Relaxed crystal structures

TaNb2C2 (Immm), relaxed in r2SCAN:
{"group": "Immm", "cell": {"a": 3.106, "b": 4.499, "c": 9.339}, "sites": [["Ta", "2a", 0, 0, 0], ["Nb", "4i", 0, 0, 0.3243], ["C", "4j", 0.5, 0, 0.1662]]}
